Relaxed structures from a DFT study of interstitial H near the interface of HfO2/SiO2 on Si(110)

They can include metastable forms and reference structures, such as a clean host or a free molecule. Learned potentials proposed many of the starting structures, and made any amorphous part.

A periodic cell (H5Hf34O130Si122, charge -1), relaxed in r2SCAN:
291
Lattice="10.8885 0 0 0 11.549 0 -0.6497 0.8591 35.8661" pbc="T T T"
Si 2.388 5.848 0.17
Si 2.543 9.867 0.233
Si 6.756 3.964 0.339
Si 8.023 5.997 0.267
Si 1.167 7.911 0.286
Si 6.712 7.976 0.258
Si 7.901 10.041 0.357
Si 6.493 0.382 0.521
Si 2.602 2.143 0.452
Si 8.098 2.053 0.532
Si 1.099 3.934 0.538
Si 1.247 0.233 0.568
Si 3.913 5.969 2.083
Si 5.3 7.911 2.183
Si 3.877 9.802 2.22
Si 5.349 4.078 2.27
Si 9.327 5.984 2.272
Si 10.718 7.921 2.268
Si 9.32 9.857 2.285
Si 5.17 0.211 2.399
Si 9.424 2.105 2.435
Si 3.927 2.19 2.373
Si 10.686 4.058 2.447
Si 10.759 0.178 2.45
Si 2.578 5.996 4.119
Si 6.646 4.083 4.232
Si 7.999 6.005 4.213
Si 1.173 7.902 4.206
Si 6.603 7.9 4.168
Si 2.557 9.802 4.203
Si 7.98 9.816 4.225
Si 1.234 0.195 4.309
Si 6.621 0.192 4.251
Si 7.968 2.127 4.271
Si 2.532 2.168 4.266
Si 1.193 4.098 4.312
Si 5.269 4.077 6.144
Si 3.894 5.992 6.104
Si 9.342 6.002 6.149
Si 5.262 7.905 6.105
Si 3.913 9.825 6.144
Si 5.26 0.21 6.163
Si 10.707 0.205 6.169
Si 3.914 2.15 6.164
Si 9.347 2.141 6.192
Si 10.705 4.08 6.227
Si 10.725 7.908 6.156
Si 9.34 9.824 6.161
Si 1.201 0.209 8.047
Si 6.586 7.908 8.042
Si 6.606 0.22 8.091
Si 2.551 2.148 8.085
Si 7.979 2.145 8.121
Si 6.617 4.069 8.078
Si 2.555 5.982 8.078
Si 7.969 6.004 8.056
Si 1.202 7.922 8.079
Si 2.563 9.84 8.093
Si 7.954 9.826 8.085
Si 1.183 4.067 8.154
Si 9.382 6.021 9.93
Si 10.673 11.744 9.891
Si 9.375 2.139 10.035
Si 3.866 2.158 10.038
Si 5.284 4.048 10.024
Si 3.891 5.953 10.043
Si -0.164 7.944 9.993
Si 5.221 7.91 9.965
Si 9.317 9.838 10.007
Si 5.244 11.773 10.014
Si 10.694 4.093 10.086
Si 3.883 9.848 10.072
Si 6.817 4.044 11.839
Si 8.045 6.025 11.82
Si 6.659 7.91 11.802
Si 1.102 11.744 11.774
Si 2.331 2.192 11.857
Si 1.219 7.898 11.903
Si 6.625 11.794 11.91
Si 8.077 2.081 12.004
Si 2.513 5.965 11.993
Si 2.515 9.867 12.039
Si 8.001 9.851 11.982
Si 0.995 4.095 12.142
Si 3.775 2.365 13.618
Si 5.323 4.117 13.561
Si 5.107 0.47 13.677
Si 5.348 8.023 13.715
Si -0.142 11.748 13.729
Si 4.025 6.032 13.811
Si 9.242 6.025 13.819
Si -0.108 7.806 13.808
Si 9.467 9.717 13.887
Si 4.074 9.944 13.875
Si 9.203 1.923 14.128
Si 10.411 4.027 14.172
O 1.234 0.393 14.682
H 5.814 0.834 14.907
H 8.249 6.235 14.909
O 6.372 8.294 14.965
O 3.208 2.819 15.132
O 5.555 3.981 15.232
O 0.795 7.821 15.214
O 3.433 5.51 15.288
O 8.742 9.322 15.324
O 8.21 1.482 15.386
O 3.857 9.709 15.505
O 0.224 4.295 15.663
Si 4.02 4.067 15.869
Si 7.247 9.219 15.962
O 6.809 10.785 16.044
O 0.389 10.213 16.312
Si 1.215 11.601 16.258
Si 7.56 0.579 16.602
Si 0.828 8.681 16.579
O 0.425 1.2 17.008
Si 3.366 9.929 17.023
O 2.636 11.384 16.988
Si -0.177 4.583 17.201
O 9.366 5.485 17.337
O 2.296 8.719 17.26
O 6.441 1.416 17.442
O 3.93 3.976 17.448
O 7.106 8.523 17.388
O -0.235 8.159 17.646
O 8.706 11.658 17.642
O 10.328 3.242 18.009
O 1.026 5.338 17.984
O 4.398 9.921 18.264
Si 0.352 1.983 18.404
O 6.982 5.918 18.604
Si 8.574 5.8 18.698
Si 6.416 1.819 19.025
O 1.8 2.383 19.02
O 7.21 3.187 19.241
O 8.894 7.37 19.192
Hf 6.755 7.947 19.233
Si 10.361 8.1 19.217
Hf 3.529 3.815 19.383
O -0.25 1.07 19.63
O 4.892 2.103 19.617
Si 1.205 5.693 19.585
Hf 8.919 11.206 19.554
O 4.717 7.892 19.796
Si 4.123 9.452 19.836
O 7.097 0.641 19.934
O 2.779 5.678 19.871
O 0.568 7.151 19.907
O 7.562 9.669 19.895
O 10.212 9.501 20.002
O 8.93 5 20.052
O 2.63 9.686 20.325
O 0.506 4.551 20.47
O 4.955 4.812 20.494
Hf 6.95 4.54 20.67
O 5.156 10.102 20.901
Hf 1.5 1.464 21.038
O 6.675 6.677 21.025
O 2.915 2.975 21.137
O 3.119 11.994 21.497
Hf 4.521 6.621 21.586
O 8.847 11.384 21.595
Hf 4.563 1.966 21.748
Hf 6.861 10.621 21.802
O 0.543 11.147 21.905
O 6.294 3.092 22.009
Hf 10.138 4.937 21.968
O 9.637 7.153 22.095
Hf 10.043 9.41 22.244
O 3.153 7.947 22.272
O 7.967 9.006 22.402
Hf 2.433 10.133 22.355
O 8.05 4.998 22.5
O 5.724 0.557 22.62
O 9.435 2.963 22.631
O 0.929 2.079 22.825
Hf 7.759 7.043 22.851
O 0.735 5.548 23.045
O 3.644 5.496 23.126
O 5.691 7.491 23.101
O 0.919 8.772 23.095
Hf 10.001 0.947 23.213
O 3.778 2.417 23.613
Hf 7.596 3.152 23.657
Hf 1.89 7.016 23.657
O 3.972 10.188 23.723
H 2.053 11.614 23.719
O 9.565 10.503 23.834
O 8.165 1.172 24.09
O 6.51 10.212 24.229
O 6.197 4.826 24.324
Hf 4.26 4.244 24.536
Hf 4.909 8.62 24.556
Hf 5.192 11.902 24.583
Hf 1.93 1.83 24.689
O 8.455 6.859 24.776
O 5.954 2.306 24.909
O 0.079 0.991 25.03
O 3.325 7.508 25.079
O 2.224 3.925 25.229
Hf 8.247 10.643 25.449
O 3.424 0.618 25.527
O 8.245 3.633 25.535
O 0.689 6.743 25.498
Hf 7.237 5.501 26.001
O 5.95 7.11 25.956
O 9.991 9.491 26.062
Hf 9.84 7.551 26.18
O 4.021 5.261 26.432
O 6.253 11.722 26.358
O 4.686 9.382 26.543
O 8.79 0.652 26.632
Hf 7.135 2.15 26.615
Hf 1.866 5.379 26.677
O 1.556 1.817 26.9
O 7.548 9.436 26.9
Hf -0.101 11.917 27.086
O 6.385 4.117 27.193
O 4.443 2.26 27.334
O 8.667 6.175 27.319
Hf 4.45 7.308 27.28
O 1.733 10.692 27.411
Hf 3.201 0.679 27.537
O 0.229 4.598 27.599
O 2.441 7.359 27.67
Hf 6.002 10.109 27.846
O -0.213 7.496 28.072
Hf 4.626 3.982 28.24
O 2.618 4.266 28.284
Hf 1.182 8.927 28.29
O -0.393 1.645 28.526
O 6.851 1.92 28.575
O -0.492 10.365 28.553
Hf 1.074 2.933 28.727
O 4.953 5.988 28.81
O 5.44 8.44 28.81
Hf 9.85 5.67 28.931
O 4.506 11.368 28.912
O 2.555 1.602 29.375
O 7.983 11.314 29.413
O 8.352 4.565 29.666
Si 9.4 10.573 29.801
Si 7.34 1.198 29.909
O 0.299 4.298 30.14
O 1.74 8.94 30.132
O 4.684 3.171 30.248
O 8.887 9.159 30.305
Hf 4.188 1.042 30.543
Hf 5.361 7.104 30.46
O 9.776 6.75 30.617
O 8.423 2.132 30.652
O 6.115 0.868 30.906
O 10.228 11.392 30.912
Si 8.221 3.705 31.019
O 7.198 7.312 31.045
Si 8.721 7.82 31.172
O 4.039 8.297 31.273
O 4.78 5.503 31.548
Si 2.459 8.413 31.491
O 0.411 2.242 31.631
Si 5.192 3.972 31.611
Si 0.083 3.841 31.695
O 6.799 3.869 31.772
O 1.845 6.97 31.91
Si -0.262 0.829 32.105
O 9.417 4.07 32.08
O 3.349 11.72 32.106
O 1.11 4.592 32.699
O 8.968 8.283 32.714
O 2.138 9.418 32.714
O 4.46 3.081 32.787
O 9.283 1.101 32.959
O 0.856 11.663 33.018
Si 2.315 10.975 33.103
Si 1.304 6.142 33.171
O -0.163 6.605 33.647
Si 9.585 7.657 34.044
Si 4.371 3.058 34.409
Si 8.986 1.158 34.525
O 2.277 6.369 34.478
O 2.742 10.973 34.689
O 2.829 3.069 34.911
O 5.124 4.41 34.931
O 8.441 6.873 34.883
H 5.153 8.817 34.939
O 8.213 11.337 34.947
O 5.049 1.694 34.991
O 8.165 2.496 34.951
O -0.631 8.826 34.953
O -0.464 1.272 35.215
H -0.503 4.619 35.271

A periodic cell (H5Hf34O130Si122, charge +1), relaxed in HSE06:
291
Lattice="10.8885 0 0 0 11.549 0 -0.6497 0.8591 35.8661" pbc="T T T"
Si 2.372 5.85 0.196
Si 8.001 6.006 0.288
Si 1.146 7.904 0.31
Si 6.705 7.988 0.274
Si 2.524 9.854 0.252
Si 6.743 3.971 0.359
Si 7.9 10.051 0.363
Si 6.493 0.388 0.542
Si 2.59 2.141 0.489
Si 1.242 0.229 0.592
Si 8.088 2.068 0.571
Si 1.095 3.934 0.565
Si 3.912 5.972 2.092
Si 5.297 7.912 2.192
Si 3.879 9.799 2.22
Si 5.337 4.078 2.28
Si 9.322 5.984 2.279
Si 10.702 7.922 2.28
Si 9.318 9.861 2.287
Si 5.166 0.21 2.41
Si 3.926 2.188 2.396
Si 10.752 0.179 2.466
Si 9.424 2.108 2.459
Si 10.68 4.063 2.466
Si 2.579 5.997 4.12
Si 6.648 4.082 4.231
Si 7.996 6.003 4.215
Si 1.176 7.9 4.203
Si 6.607 7.899 4.169
Si 2.557 9.8 4.195
Si 7.98 9.815 4.223
Si 1.239 0.193 4.314
Si 6.626 0.19 4.251
Si 7.965 2.126 4.283
Si 2.53 2.167 4.279
Si 1.198 4.1 4.319
Si 5.273 4.074 6.136
Si 3.903 5.99 6.098
Si 9.351 5.998 6.141
Si 5.27 7.9 6.102
Si 10.73 7.904 6.146
Si 3.924 9.82 6.124
Si 9.35 9.82 6.149
Si 5.265 0.207 6.153
Si 10.71 0.202 6.165
Si 3.925 2.146 6.163
Si 9.357 2.139 6.19
Si 10.711 4.078 6.227
Si 1.22 0.205 8.03
Si 7.979 5.995 8.042
Si 6.603 7.901 8.031
Si 6.623 0.215 8.068
Si 2.564 2.143 8.079
Si 7.989 2.142 8.11
Si 1.202 4.062 8.144
Si 6.628 4.064 8.06
Si 2.568 5.976 8.067
Si 1.22 7.914 8.056
Si 2.574 9.833 8.061
Si 7.966 9.821 8.065
Si 9.407 6.007 9.902
Si 5.239 7.898 9.95
Si 10.691 11.744 9.867
Si 9.397 2.136 10.011
Si 3.885 2.152 10.027
Si 5.299 4.041 10.003
Si 3.908 5.945 10.028
Si -0.149 7.93 9.961
Si 3.903 9.839 10.023
Si 9.347 9.831 9.971
Si 5.257 11.768 9.979
Si -0.169 4.084 10.072
Si 1.122 11.752 11.747
Si 6.846 4.035 11.8
Si 8.079 6.009 11.791
Si 6.699 7.891 11.773
Si 2.371 2.186 11.863
Si 1.235 7.879 11.864
Si 8.019 9.841 11.925
Si 6.656 11.784 11.855
Si 8.099 2.07 11.971
Si 2.539 5.954 11.983
Si 2.506 9.856 11.951
Si 1.028 4.085 12.126
Si 5.372 4.116 13.532
Si 5.141 0.436 13.611
Si 3.838 2.357 13.616
Si 5.375 8.021 13.664
Si 4.076 9.925 13.722
Si -0.131 11.724 13.693
Si 4.066 6.02 13.791
Si 9.271 6.009 13.793
Si -0.098 7.801 13.76
Si 9.476 9.707 13.816
Si 9.228 1.917 14.087
Si 10.443 4.013 14.141
O 1.231 11.868 14.672
H 5.859 0.648 14.87
H 8.289 6.22 14.893
O 6.334 8.366 14.957
O 3.3 2.803 15.149
O 5.636 3.99 15.206
O 0.795 7.832 15.178
O 3.505 5.502 15.29
O 8.744 9.353 15.265
O 3.809 9.691 15.348
O 8.243 1.489 15.371
O 0.236 4.256 15.662
Si 4.113 4.066 15.841
Si 7.273 9.239 15.921
O 6.863 10.796 16.155
Si 1.26 11.552 16.239
O 0.409 10.187 16.402
Si 7.628 0.614 16.602
Si 0.883 8.648 16.551
Si 3.417 9.883 16.875
O 2.697 11.337 16.937
O 0.549 1.186 17.017
Si -0.126 4.527 17.196
O 2.373 8.673 17.183
O 7.192 8.471 17.334
O 4.052 3.976 17.441
O 9.412 5.413 17.386
O 6.546 1.459 17.494
O 8.809 11.728 17.633
O -0.1 8.062 17.669
O 10.426 3.196 18.047
O 1.065 5.273 18.013
O 4.502 9.856 18.082
Si 0.495 1.965 18.396
Si 8.652 5.774 18.735
O 7.061 5.898 18.68
O 1.939 2.378 19.027
Si 6.532 1.847 19.065
O 8.977 7.354 19.192
Hf 6.87 7.959 19.159
Si 10.472 8.039 19.222
O 7.3 3.218 19.325
Hf 3.64 3.779 19.338
Hf 9.125 11.186 19.469
O -0.073 1.044 19.643
Si 1.252 5.595 19.607
Si 4.217 9.46 19.642
O 5.014 2.093 19.705
O 4.81 7.904 19.724
O 7.705 9.692 19.796
O 2.834 5.615 19.866
O 7.261 0.664 19.95
O 0.59 7.037 19.977
O 10.354 9.463 19.985
O 9.002 5.023 20.129
O 2.724 9.726 20.137
O 0.583 4.448 20.523
O 5.02 4.814 20.532
Hf 7.006 4.584 20.727
O 5.215 10.176 20.694
Hf 1.619 1.51 21.058
O 6.719 6.717 21.062
O 3.014 2.983 21.155
Hf 4.561 6.657 21.477
Hf 6.913 10.753 21.539
O 9.023 11.343 21.514
O 3.182 12.019 21.639
Hf 4.636 2.035 21.841
O 6.389 3.092 22.045
Hf 10.132 4.802 21.965
O 0.712 11.199 22.005
O 3.152 7.976 22.087
Hf 2.507 10.024 22.127
O 9.586 7.381 22.155
Hf 10.008 9.409 22.21
O 7.817 9.157 22.405
O 8.096 5.056 22.605
O 5.724 12.048 22.626
O 9.491 2.938 22.658
O 1.036 2.086 22.879
Hf 7.745 7.165 22.876
O 3.519 5.607 23.021
O 0.97 8.804 22.956
O 0.595 5.604 23.069
O 5.636 7.483 23.113
Hf 10.118 0.9 23.162
Hf 1.903 7.056 23.519
O 3.8 2.614 23.706
Hf 7.62 3.084 23.711
O 3.861 10.177 23.681
O 9.594 10.496 23.819
O 8.258 1.082 23.972
O 6.076 4.747 24.365
Hf 4.108 4.483 24.518
O 6.385 10.195 24.479
Hf 4.877 8.63 24.565
Hf 5.106 11.842 24.598
Hf 1.891 2.083 24.791
O 6.103 2.091 24.843
H 0.051 6.104 24.877
O 8.333 7.079 24.906
O 0.133 0.978 25.003
O 3.234 7.549 24.976
O 2.09 4.044 25.245
Hf 8.207 10.873 25.322
O 3.244 0.655 25.406
O 0.679 6.649 25.372
O 8.156 3.662 25.584
Hf 7.148 5.474 26.01
O 5.82 7.092 25.959
O 9.87 9.875 26.16
O 3.884 5.329 26.47
O 6.051 11.732 26.484
O 8.64 0.81 26.598
Hf 9.014 8.088 26.595
O 4.581 9.365 26.577
Hf 6.927 2.181 26.722
Hf 1.759 5.453 26.794
O 1.487 1.891 26.909
O 7.521 9.4 26.924
Hf -0.196 11.908 27.052
O 4.401 2.313 27.233
O 6.262 4.159 27.224
Hf 4.356 7.316 27.317
O 1.646 10.746 27.408
Hf 3.128 0.73 27.505
O 8.335 6.305 27.488
O 0.11 4.658 27.641
O 2.301 7.359 27.619
Hf 5.864 10.132 27.882
O -0.43 7.631 27.96
Hf 4.508 3.989 28.307
O 2.515 4.244 28.312
Hf 1.047 8.975 28.265
O -0.465 1.641 28.502
O 10.327 10.399 28.615
O 6.681 1.946 28.673
Hf 0.955 2.935 28.803
O 4.819 5.994 28.838
O 5.379 8.43 28.813
O 4.419 11.364 28.878
Hf 9.699 5.705 28.95
O 2.513 1.609 29.322
O 7.914 11.357 29.399
O 8.281 4.541 29.682
Si 9.316 10.62 29.855
Si 7.239 1.196 29.966
O 0.202 4.368 30.142
O 1.653 8.878 30.072
O 4.594 3.169 30.282
O 8.76 9.209 30.318
Hf 5.272 7.103 30.512
Hf 4.115 1.034 30.566
O 9.66 6.822 30.571
O 8.324 2.13 30.687
O 6.024 0.803 30.942
O 10.136 11.426 30.959
Si 8.147 3.702 31.052
O 7.105 7.356 31.08
Si 8.623 7.873 31.207
O 3.939 8.315 31.244
O 0.342 2.283 31.524
Si 2.356 8.412 31.47
O 4.703 5.497 31.558
Si 0.014 3.885 31.697
Si 5.114 3.968 31.658
O 6.722 3.885 31.774
O 1.775 6.971 31.91
Si -0.311 0.89 32.118
O 9.349 4.087 32.085
O 3.293 11.705 32.09
O 2.007 9.458 32.636
O 1.056 4.602 32.691
O 8.929 8.31 32.728
O 4.408 3.072 32.818
O 9.269 1.199 32.99
O 0.838 11.753 32.991
Si 2.248 10.983 33.103
Si 1.246 6.152 33.192
O -0.234 6.6 33.617
Si 9.546 7.668 34.063
Si 4.356 3.056 34.456
O 2.221 6.389 34.477
Si 8.978 1.185 34.567
O 2.68 10.934 34.668
O 2.818 3.073 34.947
O 5.127 4.407 34.935
O 8.394 6.893 34.88
H 5.156 8.828 34.946
O 8.192 11.362 34.938
O 5.044 1.694 35.008
O 8.178 2.525 34.999
O -0.632 8.816 34.953
O -0.461 1.245 35.228
H -0.492 4.629 35.286

A periodic cell (H5Hf34O130Si122, charge +1), relaxed in HSE06:
291
Lattice="10.8885 0 0 0 11.549 0 -0.6497 0.8591 35.8661" pbc="T T T"
Si 2.403 5.85 0.204
Si 8.025 6.002 0.278
Si 1.18 7.903 0.331
Si 6.717 7.976 0.268
Si 2.544 9.859 0.263
Si 7.911 10.038 0.348
Si 6.766 3.963 0.353
Si 6.508 0.378 0.533
Si 2.598 2.133 0.478
Si 8.107 2.053 0.542
Si 1.242 0.225 0.576
Si 1.116 3.935 0.556
Si 3.933 5.963 2.097
Si 5.312 7.906 2.189
Si 3.896 9.796 2.227
Si 5.357 4.067 2.274
Si 9.34 5.978 2.272
Si 10.72 7.916 2.287
Si 9.332 9.854 2.276
Si 5.184 0.204 2.405
Si 9.438 2.1 2.438
Si 3.939 2.179 2.384
Si 10.766 0.172 2.458
Si 10.696 4.055 2.456
Si 2.592 5.987 4.119
Si 6.642 0.183 4.245
Si 6.663 4.071 4.227
Si 8.01 5.994 4.206
Si 1.191 7.891 4.207
Si 6.621 7.891 4.164
Si 2.57 9.793 4.197
Si 7.995 9.807 4.213
Si 1.251 0.184 4.307
Si 7.983 2.118 4.268
Si 2.543 2.158 4.27
Si 1.21 4.089 4.311
Si 5.278 0.198 6.147
Si 5.285 4.063 6.132
Si 3.916 5.979 6.096
Si 9.361 5.987 6.133
Si 5.281 7.89 6.096
Si 10.74 7.893 6.146
Si 3.937 9.811 6.123
Si 9.361 9.81 6.142
Si 10.722 0.192 6.159
Si 3.936 2.136 6.156
Si 9.369 2.129 6.18
Si 10.722 4.067 6.219
Si 1.228 0.194 8.025
Si 7.988 5.983 8.034
Si 6.612 7.889 8.026
Si 6.632 0.203 8.062
Si 2.573 2.131 8.072
Si 7.998 2.13 8.101
Si 1.211 4.049 8.136
Si 6.637 4.051 8.056
Si 2.578 5.963 8.064
Si 1.229 7.901 8.055
Si 2.582 9.821 8.057
Si 7.975 9.809 8.058
Si 9.414 5.994 9.895
Si 5.244 7.885 9.944
Si 10.699 11.731 9.862
Si 3.891 2.138 10.021
Si 9.404 2.122 10.005
Si 5.305 4.027 9.998
Si 3.915 5.931 10.026
Si -0.141 7.916 9.957
Si 3.909 9.825 10.019
Si 9.354 9.818 9.965
Si 5.263 11.753 9.97
Si -0.163 4.07 10.062
Si 1.126 11.737 11.745
Si 6.85 4.019 11.797
Si 8.08 5.994 11.779
Si 6.702 7.877 11.767
Si 6.659 11.767 11.846
Si 2.374 2.172 11.857
Si 1.241 7.865 11.862
Si 2.513 9.842 11.949
Si 8.025 9.825 11.919
Si 8.101 2.053 11.963
Si 2.544 5.939 11.98
Si 1.03 4.071 12.116
Si 5.376 4.099 13.532
Si 5.143 0.424 13.602
Si 3.839 2.344 13.611
Si 5.379 8.003 13.66
Si 4.083 9.911 13.72
Si -0.131 11.705 13.688
Si 4.07 6.003 13.791
Si 9.271 5.993 13.779
Si -0.093 7.781 13.757
Si 9.479 9.688 13.812
Si 9.225 1.896 14.081
Si 10.435 3.993 14.12
O 1.228 11.839 14.672
H 5.866 0.654 14.854
H 8.289 6.202 14.88
O 6.337 8.344 14.955
O 3.302 2.787 15.145
O 5.639 3.97 15.206
O 0.802 7.801 15.172
O 3.511 5.484 15.291
O 8.742 9.343 15.259
O 3.816 9.673 15.346
O 8.246 1.476 15.376
O 0.221 4.234 15.642
Si 4.115 4.047 15.842
Si 7.269 9.232 15.912
O 6.851 10.789 16.133
Si 1.254 11.517 16.238
O 0.41 10.148 16.399
Si 7.621 0.597 16.599
Si 0.89 8.611 16.55
Si 3.419 9.861 16.872
O 2.693 11.31 16.935
O 0.534 1.145 17.017
Si -0.153 4.5 17.172
O 2.381 8.645 17.179
O 7.187 8.484 17.335
O 4.052 3.951 17.442
O 9.374 5.371 17.363
O 6.543 1.44 17.5
O 8.794 11.686 17.628
O -0.09 8.014 17.665
O 10.419 3.164 18.023
O 1.035 5.259 17.979
O 4.506 9.84 18.078
Si 0.491 1.939 18.388
Si 8.616 5.753 18.709
O 7.025 5.893 18.667
O 1.941 2.337 19.012
Si 6.524 1.827 19.071
O 8.957 7.33 19.165
Hf 6.85 7.954 19.151
Si 10.458 8.005 19.215
O 7.279 3.205 19.329
Hf 3.623 3.745 19.338
Hf 9.131 11.164 19.465
O -0.09 1.028 19.637
Si 1.219 5.546 19.578
Si 4.213 9.458 19.641
O 5.011 2.072 19.726
O 4.782 7.891 19.724
O 2.798 5.569 19.849
O 7.717 9.651 19.845
O 7.273 0.646 19.944
O 10.363 9.447 19.948
O 0.553 6.98 19.977
O 8.97 4.995 20.098
O 2.726 9.764 20.133
O 0.553 4.36 20.449
O 4.978 4.796 20.589
Hf 6.971 4.564 20.735
O 5.224 10.154 20.69
O 6.689 6.72 21.044
Hf 1.609 1.474 21.063
O 2.997 2.96 21.148
Hf 4.525 6.665 21.488
Hf 6.912 10.766 21.544
O 9.034 11.316 21.523
O 3.185 12.019 21.708
Hf 4.621 2.056 21.873
Hf 10.085 4.647 21.892
O 3.073 7.941 22.022
O 0.735 11.195 21.984
O 6.398 3.064 22.066
O 9.553 7.467 22.1
Hf 2.511 10.004 22.129
Hf 9.993 9.448 22.193
O 8.085 5.028 22.541
O 7.771 9.214 22.543
O 5.703 12.03 22.61
O 9.454 2.868 22.659
Hf 7.748 7.147 22.797
O 1.012 2.12 22.85
O 0.517 5.552 22.942
O 0.942 8.794 22.916
O 3.46 5.683 23.088
O 5.609 7.476 23.13
Hf 10.128 0.873 23.223
Hf 1.738 6.99 23.408
O 3.77 2.723 23.712
Hf 7.606 2.958 23.746
O 3.894 10.121 23.689
O 9.757 10.475 23.868
O 8.276 1.03 23.974
O 6.02 4.708 24.426
Hf 4.059 4.558 24.578
Hf 5.042 8.673 24.627
O 6.351 10.25 24.636
Hf 4.998 11.798 24.577
O 6.075 1.964 24.803
Hf 1.871 2.197 24.771
O 8.341 6.812 24.757
O 3.134 7.737 24.887
O 0.186 1.066 25.029
O 3.144 0.722 25.316
O 2.061 4.17 25.287
O 0.707 6.771 25.333
Hf 8.344 10.588 25.439
H 2.634 8.111 25.626
O 7.976 3.577 25.659
Hf 7.166 5.499 25.994
O 5.845 7.129 25.961
O 9.834 9.276 26.048
Hf 9.83 7.384 26.113
O 3.836 5.492 26.504
O 4.564 9.302 26.615
O 8.894 12.046 26.563
O 5.355 11.863 26.656
Hf 6.483 2.398 26.751
Hf 1.72 5.615 26.801
O 1.59 1.993 26.919
O 7.402 9.766 27.024
O 4.401 2.618 27.12
Hf -0.071 12.04 27.104
O 8.609 6.171 27.304
Hf 3.296 0.798 27.445
O 6.196 4.346 27.365
Hf 4.476 7.374 27.439
O 1.76 10.826 27.435
O 2.453 7.598 27.499
O 0.141 4.604 27.583
O -0.059 7.353 27.945
Hf 5.81 10.224 27.941
Hf 1.107 9.04 28.293
Hf 4.414 4.167 28.448
O 2.483 4.543 28.432
O -0.386 1.718 28.549
O -0.506 10.423 28.527
O 6.772 1.818 28.584
Hf 1.044 3.028 28.744
O 5.4 8.503 28.922
Hf 9.774 5.669 28.975
O 4.84 6.077 28.99
O 4.346 11.446 29.024
O 2.698 1.854 29.259
O 8 11.369 29.525
O 8.265 4.627 29.73
Si 9.429 10.654 29.831
Si 7.303 1.219 29.974
O 0.219 4.369 30.14
O 1.74 8.909 30.081
O 4.703 3.298 30.317
O 8.989 9.222 30.327
Hf 4.135 1.134 30.623
O 9.729 6.821 30.57
Hf 5.339 7.208 30.633
O 8.355 2.21 30.659
O 6.056 0.911 30.941
O 10.311 11.472 30.891
Si 8.183 3.764 31.088
O 7.194 7.465 31.094
Si 8.736 7.91 31.209
O 3.993 8.399 31.367
Si 2.399 8.464 31.512
O 0.402 2.31 31.586
Si 0.064 3.902 31.709
Si 5.196 4.046 31.731
O 4.804 5.582 31.681
O 6.795 3.928 31.882
O 1.818 7.016 31.926
Si -0.256 0.903 32.12
O 9.405 4.118 32.106
O 3.296 11.759 32.119
O 1.122 4.638 32.672
O 9.021 8.332 32.736
O 1.989 9.506 32.655
O 4.437 3.09 32.815
O 9.279 1.151 32.951
Si 2.269 11.021 33.134
O 0.856 11.786 33.056
Si 1.297 6.178 33.2
O -0.184 6.602 33.645
Si 9.592 7.672 34.079
Si 8.977 1.161 34.532
Si 4.369 3.054 34.457
O 2.271 6.404 34.487
O 2.721 10.942 34.692
O 2.828 3.066 34.934
O 5.136 4.405 34.937
O 8.417 6.899 34.868
H 5.168 8.812 34.941
O 8.191 11.341 34.911
O 5.053 1.688 35.002
O 8.172 2.503 34.956
O -0.605 8.817 34.984
O -0.477 1.24 35.225
H -0.473 4.631 35.278
